Relaxed structures from a DFT study of these cases:
- tetrakis(dimethylamido)hafnium adsorbed on a full inhibitor layer of 2,2,6,6-tetramethyl-3,5-heptanedione (enol) (bound by Hthd → C11H19O2* + ½ H2; 1.3 per nm²) on bare Cu(111)
- the reaction [C11H19O2]* + Hf(NMe2)4 → NMe2* + [C11H19O2]Hf(NMe2)3* (Hf(NMe2)4 = tetrakis(dimethylamido)hafnium) at a full inhibitor layer of 2,2,6,6-tetramethyl-3,5-heptanedione (enol) (bound by Hthd → C11H19O2* + ½ H2; 1.3 per nm²) on bare Cu(111)
- the reaction Hf(NMe2)4 → C8H23HfN4* + H* (by C-H scission; Hf(NMe2)4 = tetrakis(dimethylamido)hafnium) at a full inhibitor layer of 2,2,6,6-tetramethyl-3,5-heptanedione (enol) (bound by Hthd → C11H19O2* + ½ H2; 1.3 per nm²) on bare Cu(111)
- the reaction Hf(NMe2)4 → Hf(NMe2)3* + NMe2* (Hf(NMe2)4 = tetrakis(dimethylamido)hafnium) at a full inhibitor layer of 2,2,6,6-tetramethyl-3,5-heptanedione (enol) (bound by Hthd → C11H19O2* + ½ H2; 1.3 per nm²) on bare Cu(111)
- tetrakis(dimethylamido)hafnium adsorbed on a full inhibitor layer of 2,2,6,6-tetramethyl-3,5-heptanedione (enol) (bound by Hthd → C11H19O2* + ½ H2; 1.3 per nm²), less one molecule per cell, on bare Cu(111)
- the reaction Hf(NMe2)4 → C8H23HfN4* + H* (by C-H scission; Hf(NMe2)4 = tetrakis(dimethylamido)hafnium) at a full inhibitor layer of 2,2,6,6-tetramethyl-3,5-heptanedione (enol) (bound by Hthd → C11H19O2* + ½ H2; 1.3 per nm²), less one molecule per cell, on bare Cu(111)

They can include metastable forms and reference structures, such as a clean host or a free molecule. Learned potentials proposed many of the starting structures, and made any amorphous part.

A slab (C30Cu108H62HfN4O4), relaxed in r2SCAN+rVV10 with the first 54 atoms held:
209
Lattice="13.0813 0 0 -6.5407 11.3288 0 0 0 27.5" pbc="T T F"
Cu 2.907 0 6
Cu 7.267 0 6
Cu 11.628 0 6
Cu 0.727 1.259 6
Cu 5.087 1.259 6
Cu 9.448 1.259 6
Cu -1.454 2.518 6
Cu 2.907 2.518 6
Cu 7.267 2.518 6
Cu 0.727 3.776 6
Cu 5.087 3.776 6
Cu 9.448 3.776 6
Cu -1.454 5.035 6
Cu 2.907 5.035 6
Cu 7.267 5.035 6
Cu -3.634 6.294 6
Cu 0.727 6.294 6
Cu 5.087 6.294 6
Cu -1.454 7.553 6
Cu 2.907 7.553 6
Cu 7.267 7.553 6
Cu -3.634 8.811 6
Cu 0.727 8.811 6
Cu 5.087 8.811 6
Cu -5.814 10.07 6
Cu -1.453 10.07 6
Cu 2.907 10.07 6
Cu 1.454 0 8.055
Cu 5.814 0 8.055
Cu 10.174 0 8.055
Cu -0.727 1.259 8.055
Cu 3.634 1.259 8.055
Cu 7.994 1.259 8.055
Cu 1.454 2.518 8.055
Cu 5.814 2.518 8.055
Cu 10.174 2.518 8.055
Cu -0.727 3.776 8.055
Cu 3.634 3.776 8.055
Cu 7.994 3.776 8.055
Cu -2.907 5.035 8.055
Cu 1.454 5.035 8.055
Cu 5.814 5.035 8.055
Cu -0.727 6.294 8.055
Cu 3.634 6.294 8.055
Cu 7.994 6.294 8.055
Cu -2.907 7.553 8.055
Cu 1.454 7.553 8.055
Cu 5.814 7.553 8.055
Cu -5.087 8.811 8.055
Cu -0.727 8.811 8.055
Cu 3.634 8.811 8.055
Cu -2.907 10.07 8.055
Cu 1.454 10.07 8.055
Cu 5.814 10.07 8.055
Cu 2.185 1.234 10.096
Cu 6.535 1.244 10.087
Cu 10.902 1.245 10.127
Cu -0.033 2.502 10.106
Cu 4.359 2.506 10.085
Cu 8.711 2.511 10.08
Cu 10.903 3.735 10.138
Cu 2.167 3.76 10.084
Cu 6.535 3.768 10.084
Cu -0.012 5.025 10.083
Cu 4.352 5.021 10.081
Cu 8.718 5.024 10.081
Cu -2.188 6.275 10.087
Cu 2.173 6.282 10.082
Cu 6.532 6.287 10.089
Cu -0.011 7.545 10.086
Cu 8.71 7.547 10.093
Cu 4.364 7.565 10.115
Cu -2.191 8.8 10.09
Cu 2.172 8.798 10.082
Cu 6.535 8.813 10.15
Cu -4.385 10.062 10.146
Cu -0.003 10.057 10.082
Cu -2.198 11.31 10.113
Cu 2.176 11.31 10.076
Cu 4.372 10.076 10.167
Cu 6.525 11.294 10.157
Cu 9.34 1.245 12.069
Cu 0.775 1.282 12.058
Cu 5.095 1.254 12.12
Cu 2.917 2.526 12.115
Cu 7.232 2.51 12.131
Cu 0.717 3.783 12.109
Cu 5.081 3.759 12.12
Cu 9.406 3.767 12.114
Cu -1.465 5.018 12.125
Cu 2.901 5.028 12.099
Cu 7.253 5.002 12.127
Cu 0.704 6.285 12.101
Cu 5.072 6.252 12.1
Cu 9.443 6.256 12.127
Cu -1.453 7.521 12.13
Cu 2.872 7.533 12.117
Cu 7.288 7.477 12.119
Cu -3.603 8.738 12.119
Cu 0.711 8.786 12.137
Cu -1.437 10.029 12.109
Cu 2.853 10.045 12.12
Cu 0.691 11.3 12.124
Cu 2.951 0.006 12.195
Cu 5.025 8.772 12.221
Cu 11.574 0.026 12.263
Cu 11.587 2.534 12.309
Cu 7.275 10.038 12.259
N 11.596 1.26 13.859
O 6.256 8.994 13.908
O -4.389 10.409 13.937
H 0.63 1.345 14.138
H 9.489 1.249 14.212
H 5.183 6.56 14.344
H 1.31 4.882 14.363
H 4.052 0.723 14.571
H 2.712 5.937 14.588
C -0.304 1.277 14.719
H 2.896 2.96 14.735
C 10.441 1.158 14.754
H 10.149 4.107 14.795
H -1.209 5.997 14.775
H 3.853 8.758 14.756
H -1.664 10.501 14.77
H 4.18 4.137 14.967
H 8.922 5.347 15.022
H -2.533 7.137 15.026
C 1.909 5.414 15.135
C 6.528 8.806 15.148
C -4.408 10.111 15.175
H 10.431 0.19 15.273
H 12.839 0.365 15.329
C -2.185 11.302 15.306
H -0.319 2.144 15.4
C 5.495 6.565 15.396
H 10.465 1.95 15.513
C 3.382 3.597 15.501
H 6.478 6.09 15.457
C -1.803 6.505 15.541
C 9.599 4.671 15.555
H 1.253 6.172 15.567
C 4.12 8.613 15.806
C 7.685 9.297 15.758
H 5.071 0.445 15.985
H 4.775 5.967 15.96
C 5.513 7.99 15.96
H 2.033 1.299 16.07
H 8.987 3.973 16.131
N 2.439 4.499 16.117
H -1.129 7.142 16.115
C -3.371 10.763 16.099
H 3.845 2.942 16.24
H 3.376 7.951 16.256
H 4.068 9.579 16.317
C -2.531 5.497 16.426
H -2.377 8.925 16.714
C 2.44 0.594 16.796
H 7.788 9.113 16.813
H 9.044 6.924 17.01
O -0.305 4.974 17.132
C -1.523 4.613 17.151
C -2.842 9.8 17.167
H 1.621 0.227 17.414
H 3.134 1.139 17.438
H 0.87 7.309 17.408
C -3.345 6.236 17.503
C 5.842 7.899 17.451
H 6.788 7.383 17.63
H 10.086 3.228 17.834
H -2.085 10.317 17.762
H 12.196 0.007 17.876
C -1.948 3.474 17.852
H 5.055 7.325 17.948
H 5.886 8.884 17.92
H -3.62 9.462 17.854
Hf 1.562 4.374 17.98
H 9.803 0.964 18.072
H 9.158 5.539 18.113
H -2.695 6.816 18.162
H 4.32 4.636 18.273
C 1.265 7.426 18.419
H 2.087 8.158 18.372
H 4.946 2.999 18.519
C -1.077 2.66 18.569
O 0.189 2.866 18.643
C 12.316 0.222 18.942
C 4.274 3.765 18.938
N 1.719 6.161 18.959
H 0.471 7.873 19.04
H 0.294 0.372 19.144
C 10.017 1.16 19.125
N 2.913 3.271 19.058
C 11.498 1.452 19.353
H 9.383 1.982 19.462
H 5.432 10.682 19.508
H 9.733 0.272 19.694
H 3.517 1.342 19.677
H 4.687 4.066 19.913
H 1.831 1.775 20.023
C 2.847 2.164 19.977
C 2.289 6.352 20.277
H 3.131 7.062 20.254
H 2.651 5.407 20.685
C 11.738 1.749 20.842
H -0.291 1.965 21.03
H 3.153 2.464 20.992
H 1.546 6.761 20.979
H 11.147 2.607 21.169
H 11.448 0.885 21.443

A slab (C22Cu108H38O4), relaxed in r2SCAN+rVV10 with the first 54 atoms held:
172
Lattice="13.0813 0 0 -6.5407 11.3288 0 0 0 25" pbc="T T F"
Cu 2.907 0 6
Cu 7.267 0 6
Cu 11.628 0 6
Cu 0.727 1.259 6
Cu 5.087 1.259 6
Cu 9.448 1.259 6
Cu -1.454 2.518 6
Cu 2.907 2.518 6
Cu 7.267 2.518 6
Cu 0.727 3.776 6
Cu 5.087 3.776 6
Cu 9.448 3.776 6
Cu -1.454 5.035 6
Cu 2.907 5.035 6
Cu 7.267 5.035 6
Cu -3.634 6.294 6
Cu 0.727 6.294 6
Cu 5.087 6.294 6
Cu -1.454 7.553 6
Cu 2.907 7.553 6
Cu 7.267 7.553 6
Cu -3.634 8.811 6
Cu 0.727 8.811 6
Cu 5.087 8.811 6
Cu -5.814 10.07 6
Cu -1.453 10.07 6
Cu 2.907 10.07 6
Cu 1.454 0 8.056
Cu 5.814 0 8.056
Cu 10.174 0 8.056
Cu -0.727 1.259 8.056
Cu 3.634 1.259 8.056
Cu 7.994 1.259 8.056
Cu 1.454 2.518 8.056
Cu 5.814 2.518 8.056
Cu 10.174 2.518 8.056
Cu -0.727 3.776 8.056
Cu 3.634 3.776 8.056
Cu 7.994 3.776 8.056
Cu -2.907 5.035 8.056
Cu 1.454 5.035 8.056
Cu 5.814 5.035 8.056
Cu -0.727 6.294 8.056
Cu 3.634 6.294 8.056
Cu 7.994 6.294 8.056
Cu -2.907 7.553 8.056
Cu 1.454 7.553 8.056
Cu 5.814 7.553 8.056
Cu -5.087 8.811 8.056
Cu -0.727 8.811 8.056
Cu 3.634 8.811 8.056
Cu -2.907 10.07 8.056
Cu 1.454 10.07 8.056
Cu 5.814 10.07 8.056
Cu 2.18 1.24 10.1
Cu 6.536 1.246 10.085
Cu 10.898 1.266 10.113
Cu -0.03 2.516 10.115
Cu 4.356 2.506 10.086
Cu 8.713 2.508 10.089
Cu 2.161 3.762 10.095
Cu 6.53 3.764 10.088
Cu -0.015 5.025 10.119
Cu 4.351 5.013 10.079
Cu 8.714 5.022 10.082
Cu -2.18 6.261 10.111
Cu 2.173 6.277 10.09
Cu 6.538 6.291 10.105
Cu -0.007 7.538 10.091
Cu 4.362 7.547 10.1
Cu 8.704 7.547 10.11
Cu -2.197 8.803 10.088
Cu 2.171 8.795 10.085
Cu 6.539 8.804 10.135
Cu 4.353 10.05 10.104
Cu -4.377 10.06 10.129
Cu -0.002 10.06 10.079
Cu -2.201 11.317 10.107
Cu 2.176 11.315 10.084
Cu 6.536 11.303 10.115
Cu 10.904 3.763 10.151
Cu 9.395 1.237 12.105
Cu 0.722 1.262 12.082
Cu 5.098 1.257 12.12
Cu 2.914 2.52 12.124
Cu 7.244 2.497 12.135
Cu 0.756 3.758 12.14
Cu 5.079 3.753 12.134
Cu 9.394 3.76 12.123
Cu 2.905 5.018 12.13
Cu 7.251 4.995 12.126
Cu 5.055 6.24 12.091
Cu 0.742 6.305 12.12
Cu 9.432 6.258 12.124
Cu 2.884 7.531 12.125
Cu -1.459 7.555 12.104
Cu -3.606 8.76 12.135
Cu 0.722 8.806 12.124
Cu 2.874 10.05 12.125
Cu -1.431 10.053 12.102
Cu 0.71 11.311 12.123
Cu 5.046 11.3 12.106
Cu 2.94 0.026 12.176
Cu 11.595 2.503 12.231
Cu -1.48 5.038 12.208
Cu 7.278 7.485 12.167
Cu 5.02 8.787 12.173
Cu 7.227 10.077 12.199
O 6.524 8.529 13.822
O -4.39 10.28 13.799
O -0.617 4.893 14.02
O 11.645 2.071 14.149
H 9.704 0.353 14.43
H -0.414 7.476 14.37
H -1.993 11.11 14.415
H 2.638 1.453 14.49
H 6.07 5.948 14.453
H 4.199 7.617 14.502
H -2.829 7.031 14.904
C 6.742 8.508 15.09
C -4.486 10.187 15.077
H 8.612 1.524 15.188
C -1.168 4.889 15.171
C 11.192 2.476 15.265
H 0.881 6.73 15.303
C 9.382 0.774 15.389
C -0.116 7.169 15.379
H 5.447 11.242 15.369
C 6.254 6.127 15.517
C -2.138 10.919 15.483
C 2.51 1.24 15.557
C 4.391 7.8 15.564
C -1.817 3.789 15.745
H 7.311 5.928 15.713
C -5.362 9.296 15.706
H -1.807 9.899 15.69
H 1.462 1.416 15.81
H 4.083 8.824 15.788
C -2.528 6.82 15.937
C 5.865 7.561 15.914
C -3.601 11.131 15.894
H 5.047 0.284 16.029
C -1.122 6.197 15.986
H -0.053 8.073 15.99
H 2.39 11.292 15.969
C 10.574 1.373 16.145
H 3.128 1.949 16.112
H 5.651 5.411 16.082
H 3.762 7.114 16.136
C 11.645 0.291 16.334
H -3.274 6.155 16.379
H -2.539 7.763 16.491
H -2.244 3.962 16.719
H -5.316 9.253 16.779
H 12.509 0.684 16.877
H 4.693 10.787 16.911
H 9.305 2.599 17.43
C -0.725 5.935 17.446
C 6.054 7.72 17.423
C -3.725 10.921 17.404
C 10.098 1.853 17.515
H 0.234 5.416 17.504
H 7.073 7.479 17.733
H -3.428 9.913 17.7
H 5.817 8.733 17.758
H -4.742 11.105 17.758
H 3.476 0.296 17.913
H 5.382 7.032 17.938
H -1.466 5.341 17.982
H -0.629 6.89 17.969
H 9.694 1.004 18.07
H 10.915 2.277 18.105

A slab (C19Cu108H43HfN4O2), relaxed in r2SCAN+rVV10 with the first 54 atoms held:
177
Lattice="13.0813 0 0 -6.5407 11.3288 0 0 0 25" pbc="T T F"
Cu 2.907 0 6
Cu 7.267 0 6
Cu 11.628 0 6
Cu 0.727 1.259 6
Cu 5.087 1.259 6
Cu 9.448 1.259 6
Cu -1.454 2.518 6
Cu 2.907 2.518 6
Cu 7.267 2.518 6
Cu 0.727 3.776 6
Cu 5.087 3.776 6
Cu 9.448 3.776 6
Cu -1.454 5.035 6
Cu 2.907 5.035 6
Cu 7.267 5.035 6
Cu -3.634 6.294 6
Cu 0.727 6.294 6
Cu 5.087 6.294 6
Cu -1.454 7.553 6
Cu 2.907 7.553 6
Cu 7.267 7.553 6
Cu -3.634 8.811 6
Cu 0.727 8.811 6
Cu 5.087 8.811 6
Cu -5.814 10.07 6
Cu -1.453 10.07 6
Cu 2.907 10.07 6
Cu 1.454 0 8.056
Cu 5.814 0 8.056
Cu 10.174 0 8.056
Cu -0.727 1.259 8.056
Cu 3.634 1.259 8.056
Cu 7.994 1.259 8.056
Cu 1.454 2.518 8.056
Cu 5.814 2.518 8.056
Cu 10.174 2.518 8.056
Cu -0.727 3.776 8.056
Cu 3.634 3.776 8.056
Cu 7.994 3.776 8.056
Cu -2.907 5.035 8.056
Cu 1.454 5.035 8.056
Cu 5.814 5.035 8.056
Cu -0.727 6.294 8.056
Cu 3.634 6.294 8.056
Cu 7.994 6.294 8.056
Cu -2.907 7.553 8.056
Cu 1.454 7.553 8.056
Cu 5.814 7.553 8.056
Cu -5.087 8.811 8.056
Cu -0.727 8.811 8.056
Cu 3.634 8.811 8.056
Cu -2.907 10.07 8.056
Cu 1.454 10.07 8.056
Cu 5.814 10.07 8.056
Cu 2.184 1.221 10.128
Cu 6.533 1.244 10.095
Cu 10.892 1.259 10.124
Cu -0.017 2.506 10.097
Cu 4.349 2.502 10.084
Cu 8.71 2.502 10.116
Cu 2.177 3.759 10.08
Cu 6.531 3.757 10.093
Cu 10.886 3.762 10.132
Cu -0.018 5.019 10.104
Cu 4.358 5.02 10.083
Cu 8.716 5.013 10.104
Cu -2.181 6.271 10.103
Cu 2.177 6.276 10.087
Cu 6.542 6.312 10.129
Cu -0.008 7.539 10.088
Cu 4.35 7.541 10.092
Cu 8.683 7.546 10.111
Cu -2.2 8.792 10.079
Cu 2.169 8.796 10.09
Cu 6.539 8.774 10.116
Cu -0.015 10.05 10.079
Cu -4.36 10.077 10.115
Cu 4.354 10.053 10.083
Cu -2.217 11.308 10.132
Cu 2.178 11.318 10.099
Cu 6.528 11.312 10.067
Cu 0.699 1.23 12.091
Cu 5.062 1.24 12.108
Cu 9.439 1.189 12.149
Cu 2.906 2.504 12.115
Cu 7.2 2.486 12.148
Cu 0.767 3.753 12.093
Cu 5.059 3.76 12.131
Cu 2.9 5.019 12.133
Cu 7.222 5.029 12.085
Cu -3.632 6.288 12.088
Cu 0.737 6.289 12.112
Cu 5.053 6.271 12.109
Cu -1.462 7.548 12.124
Cu 2.892 7.532 12.13
Cu -3.638 8.789 12.114
Cu 0.722 8.784 12.134
Cu 5.053 8.795 12.122
Cu -1.448 10.022 12.102
Cu 2.892 10.032 12.132
Cu 7.227 10.056 12.082
Cu 0.702 11.285 12.097
Cu 5.079 11.282 12.126
Cu 11.629 2.466 12.173
Cu 9.4 3.787 12.153
Cu -1.447 5.057 12.177
Cu 7.271 7.572 12.396
Cu -3.679 11.274 12.369
O 8.89 2.637 13.831
O -1.537 3.771 13.869
H 7.454 0.552 14.394
H -0.029 5.87 14.401
N -3.664 11.199 14.405
H 12.485 0.804 14.515
H 7.81 5.368 14.542
H 9.221 6.432 14.489
N 7.348 7.438 14.46
H -1.817 10.157 14.534
H 4.856 0.592 14.613
H 1.333 1.305 14.624
H 5.63 6.191 14.567
H 6.404 2.869 14.693
H 5.292 7.922 14.726
H 2.958 1.962 14.779
H 0.888 3.627 14.844
Hf -5.146 9.564 14.814
C 8.207 6.334 14.891
C -2.301 11.062 14.917
C 2.329 1.089 15.012
C 6.007 7.138 14.986
C 9.076 2.654 15.102
C -1.78 3.827 15.126
H 4.496 11.304 15.069
H -1.414 6.497 15.292
H -2.752 8.095 15.321
C 12.064 0.248 15.356
C 7.767 0.564 15.444
C -0.484 5.937 15.394
H 2.142 11.301 15.526
C 10.176 3.251 15.727
N 6.305 10.4 15.677
C 6.68 2.804 15.751
C 7.973 1.999 15.946
C 0.583 3.746 15.887
H 6.986 0.074 16.031
C -0.724 4.542 15.982
H 8.269 6.292 15.989
H 0.197 6.502 16.034
H -2.302 11.019 16.017
H 2.27 0.994 16.109
H 6.786 3.819 16.141
H 6.03 7.021 16.08
H 11.998 0.926 16.221
H 5.858 2.317 16.284
H 0.477 2.757 16.339
H 1.38 4.281 16.411
C -2.929 8.337 16.377
N -4.126 9.135 16.529
H 4.685 9.364 16.565
H -2.034 8.871 16.728
H 10.15 3.278 16.801
C 5.694 9.725 16.813
H -2.985 7.387 16.927
H 6.288 8.872 17.141
C 8.3 1.943 17.439
C -1.123 4.68 17.451
H 9.224 1.391 17.629
H -2.059 5.231 17.567
H 5.598 10.415 17.664
H 8.391 2.94 17.878
H -1.229 3.709 17.94
C -4.253 9.648 17.873
H 7.49 1.429 17.959
H -0.343 5.23 17.982
H -5.098 10.331 17.952
H -3.348 10.199 18.172
H -4.392 8.84 18.608

A slab (C19Cu108H43HfN4O2), relaxed in r2SCAN+rVV10 with the first 54 atoms held:
177
Lattice="13.0813 0 0 -6.5407 11.3288 0 0 0 25" pbc="T T F"
Cu 2.907 0 6
Cu 7.267 0 6
Cu 11.628 0 6
Cu 0.727 1.259 6
Cu 5.087 1.259 6
Cu 9.448 1.259 6
Cu -1.454 2.518 6
Cu 2.907 2.518 6
Cu 7.267 2.518 6
Cu 0.727 3.776 6
Cu 5.087 3.776 6
Cu 9.448 3.776 6
Cu -1.454 5.035 6
Cu 2.907 5.035 6
Cu 7.267 5.035 6
Cu -3.634 6.294 6
Cu 0.727 6.294 6
Cu 5.087 6.294 6
Cu -1.454 7.553 6
Cu 2.907 7.553 6
Cu 7.267 7.553 6
Cu -3.634 8.811 6
Cu 0.727 8.811 6
Cu 5.087 8.811 6
Cu -5.814 10.07 6
Cu -1.453 10.07 6
Cu 2.907 10.07 6
Cu 1.454 0 8.056
Cu 5.814 0 8.056
Cu 10.174 0 8.056
Cu -0.727 1.259 8.056
Cu 3.634 1.259 8.056
Cu 7.994 1.259 8.056
Cu 1.454 2.518 8.056
Cu 5.814 2.518 8.056
Cu 10.174 2.518 8.056
Cu -0.727 3.776 8.056
Cu 3.634 3.776 8.056
Cu 7.994 3.776 8.056
Cu -2.907 5.035 8.056
Cu 1.454 5.035 8.056
Cu 5.814 5.035 8.056
Cu -0.727 6.294 8.056
Cu 3.634 6.294 8.056
Cu 7.994 6.294 8.056
Cu -2.907 7.553 8.056
Cu 1.454 7.553 8.056
Cu 5.814 7.553 8.056
Cu -5.087 8.811 8.056
Cu -0.727 8.811 8.056
Cu 3.634 8.811 8.056
Cu -2.907 10.07 8.056
Cu 1.454 10.07 8.056
Cu 5.814 10.07 8.056
Cu 2.177 1.234 10.083
Cu 10.903 1.218 10.115
Cu 6.545 1.255 10.116
Cu -0.006 2.504 10.078
Cu 4.35 2.494 10.086
Cu 8.717 2.516 10.146
Cu 6.535 3.748 10.104
Cu 2.174 3.756 10.082
Cu 10.872 3.762 10.143
Cu -0.032 5.012 10.119
Cu 4.351 5.01 10.077
Cu 8.719 4.999 10.119
Cu -2.188 6.266 10.105
Cu 2.167 6.263 10.083
Cu 6.535 6.304 10.123
Cu -0.007 7.531 10.089
Cu 4.341 7.532 10.074
Cu 8.677 7.539 10.118
Cu -2.189 8.787 10.079
Cu 2.168 8.787 10.079
Cu 6.532 8.775 10.095
Cu -0.012 10.045 10.084
Cu -4.357 10.056 10.053
Cu 4.36 10.076 10.118
Cu -2.186 11.305 10.091
Cu 2.164 11.307 10.08
Cu 6.505 11.318 10.095
Cu -5.789 10.06 12.019
Cu 0.747 1.24 12.097
Cu 5.052 1.22 12.121
Cu 9.469 1.166 12.081
Cu 11.653 2.442 12.078
Cu 2.9 2.492 12.127
Cu 0.738 3.739 12.114
Cu 5.05 3.748 12.115
Cu 2.883 5.002 12.129
Cu 7.223 5.052 12.082
Cu 5.033 6.248 12.093
Cu 0.729 6.277 12.128
Cu 9.411 6.315 12.084
Cu -1.461 7.548 12.114
Cu 2.877 7.518 12.114
Cu -3.63 8.804 12.098
Cu 0.706 8.777 12.136
Cu 5.046 8.769 12.069
Cu -1.46 10.044 12.125
Cu 2.866 10.015 12.103
Cu -3.653 11.297 12.133
Cu 0.706 11.278 12.114
Cu 7.211 2.466 12.209
Cu -1.423 5.035 12.211
Cu 9.443 3.742 12.268
Cu 7.218 7.602 12.396
Cu 5.138 11.234 12.401
O 8.259 3.027 13.95
O -2.422 4.448 13.956
H 5.432 6.268 14.422
H 6.823 0.976 14.539
N 7.005 7.705 14.489
N 5.25 11.081 14.499
H 9.715 0.128 14.629
H 0.025 1.405 14.629
H 5.761 3.355 14.646
H 0.084 4.452 14.553
H -1.339 6.694 14.649
H 8.996 7 14.641
H 4.892 7.921 14.662
H 3.608 9.75 14.694
H -2.327 10.079 14.661
H 3.577 1.076 14.76
H 11.407 1.822 14.762
H 7.764 5.763 14.83
Hf 7.017 9.856 14.807
C 5.691 7.215 14.924
C 12.152 1.066 15.044
C 3.921 10.748 15.016
C 8.008 6.807 15.065
H -3.489 8.829 15.076
N -4.277 10.789 15.083
H 1.924 1.544 15.154
C 8.383 3.093 15.218
C 10.554 4.351 15.223
C -3.19 9.855 15.31
C 2.7 0.809 15.371
C 6.976 1.061 15.619
C -0.065 4.402 15.636
C 5.974 3.355 15.72
C -1.406 6.515 15.727
H 7.814 0.418 15.898
H 0.007 3.359 15.949
C 9.484 3.693 15.852
C 7.221 2.515 16.042
H 6.102 4.39 16.048
C -1.411 5.013 16.05
H 5.676 7.039 16.006
H 6.076 0.682 16.113
H 12.218 1.038 16.144
H 0.751 4.955 16.108
H -2.31 6.997 16.107
H 3.899 10.8 16.112
H 5.105 2.938 16.236
H 8.056 6.909 16.162
H -0.543 6.991 16.198
H 2.991 0.915 16.429
H -2.846 9.874 16.356
H 4.74 8.87 16.785
N 6.684 9.72 16.847
H 9.493 3.674 16.927
C 5.494 9.198 17.497
H -4.581 10.591 17.468
C 7.463 2.553 17.551
C -1.585 4.837 17.559
H 8.345 1.973 17.834
H -1.58 3.783 17.847
H 7.583 3.574 17.921
H -2.509 5.294 17.918
C -5.491 10.171 17.887
H 6.601 2.117 18.06
H -0.753 5.324 18.071
H 5.735 8.341 18.147
H 5.03 9.962 18.141
H -5.962 10.942 18.518
H -5.211 9.345 18.56

A slab (C11Cu108H19O2), relaxed in r2SCAN+rVV10 with the first 54 atoms held:
140
Lattice="13.0813 0 0 -6.5407 11.3288 0 0 0 25" pbc="T T F"
Cu 2.907 0 6
Cu 7.267 0 6
Cu 11.628 0 6
Cu 0.727 1.259 6
Cu 5.087 1.259 6
Cu 9.448 1.259 6
Cu -1.454 2.518 6
Cu 2.907 2.518 6
Cu 7.267 2.518 6
Cu 0.727 3.776 6
Cu 5.087 3.776 6
Cu 9.448 3.776 6
Cu -1.454 5.035 6
Cu 2.907 5.035 6
Cu 7.267 5.035 6
Cu -3.634 6.294 6
Cu 0.727 6.294 6
Cu 5.087 6.294 6
Cu -1.454 7.553 6
Cu 2.907 7.553 6
Cu 7.267 7.553 6
Cu -3.634 8.811 6
Cu 0.727 8.811 6
Cu 5.087 8.811 6
Cu -5.814 10.07 6
Cu -1.453 10.07 6
Cu 2.907 10.07 6
Cu 1.454 0 8.056
Cu 5.814 0 8.056
Cu 10.174 0 8.056
Cu -0.727 1.259 8.056
Cu 3.634 1.259 8.056
Cu 7.994 1.259 8.056
Cu 1.454 2.518 8.056
Cu 5.814 2.518 8.056
Cu 10.174 2.518 8.056
Cu -0.727 3.776 8.056
Cu 3.634 3.776 8.056
Cu 7.994 3.776 8.056
Cu -2.907 5.035 8.056
Cu 1.454 5.035 8.056
Cu 5.814 5.035 8.056
Cu -0.727 6.294 8.056
Cu 3.634 6.294 8.056
Cu 7.994 6.294 8.056
Cu -2.907 7.553 8.056
Cu 1.454 7.553 8.056
Cu 5.814 7.553 8.056
Cu -5.087 8.811 8.056
Cu -0.727 8.811 8.056
Cu 3.634 8.811 8.056
Cu -2.907 10.07 8.056
Cu 1.454 10.07 8.056
Cu 5.814 10.07 8.056
Cu 2.175 1.244 10.096
Cu 10.894 1.243 10.084
Cu 6.544 1.258 10.118
Cu -0.001 2.506 10.089
Cu 4.352 2.501 10.091
Cu 8.718 2.519 10.148
Cu 2.18 3.766 10.091
Cu 6.538 3.756 10.111
Cu 10.88 3.766 10.148
Cu -0.022 5.018 10.118
Cu 4.355 5.026 10.091
Cu 8.722 5.005 10.126
Cu -2.183 6.272 10.112
Cu 2.177 6.279 10.09
Cu 6.532 6.286 10.09
Cu -0.005 7.54 10.092
Cu 4.351 7.544 10.094
Cu 8.708 7.544 10.089
Cu -2.194 8.797 10.092
Cu 2.172 8.796 10.095
Cu 6.529 8.803 10.095
Cu -4.371 10.059 10.094
Cu -0.015 10.052 10.091
Cu 4.352 10.056 10.096
Cu -2.188 11.31 10.09
Cu 2.166 11.311 10.088
Cu 6.534 11.315 10.096
Cu 0.732 1.225 12.14
Cu 5.051 1.223 12.122
Cu 9.469 1.175 12.101
Cu 11.658 2.435 12.1
Cu 2.895 2.491 12.135
Cu 0.745 3.741 12.119
Cu 5.045 3.763 12.115
Cu 2.895 5.018 12.136
Cu 7.219 5.069 12.107
Cu 0.742 6.29 12.123
Cu 5.062 6.284 12.134
Cu 9.412 6.333 12.105
Cu 2.898 7.533 12.137
Cu -1.455 7.563 12.121
Cu 7.245 7.555 12.139
Cu -3.645 8.808 12.138
Cu 0.72 8.791 12.138
Cu 5.074 8.789 12.138
Cu 2.898 10.03 12.139
Cu 7.259 10.05 12.138
Cu -1.466 10.052 12.139
Cu -3.646 11.305 12.137
Cu 0.716 11.279 12.123
Cu 5.091 11.283 12.142
Cu 7.203 2.457 12.191
Cu 9.449 3.745 12.247
Cu -1.402 5.047 12.194
O 8.168 3.18 13.852
O -2.435 4.447 13.859
H 6.844 1.014 14.518
H 5.648 3.261 14.466
H 0.087 4.366 14.491
H -1.114 6.607 14.522
C 8.291 3.241 15.125
C 10.518 4.384 15.131
C 5.849 3.378 15.536
C 7.025 1.158 15.588
C -0.122 4.255 15.56
C -1.308 6.471 15.591
H -0.18 3.187 15.786
C 9.403 3.811 15.755
H 5.908 4.447 15.755
H -2.224 7.011 15.841
H 7.936 0.615 15.854
C 7.138 2.649 15.94
C -1.417 4.982 15.952
H 6.185 0.714 16.127
H 4.999 2.957 16.078
H 0.722 4.682 16.108
H -0.477 6.923 16.137
H 9.401 3.81 16.83
C 7.331 2.786 17.451
C -1.621 4.851 17.461
H 8.221 2.257 17.798
H -1.689 3.807 17.773
H 7.4 3.832 17.758
H -2.516 5.378 17.798
H 6.468 2.349 17.957
H -0.764 5.294 17.972
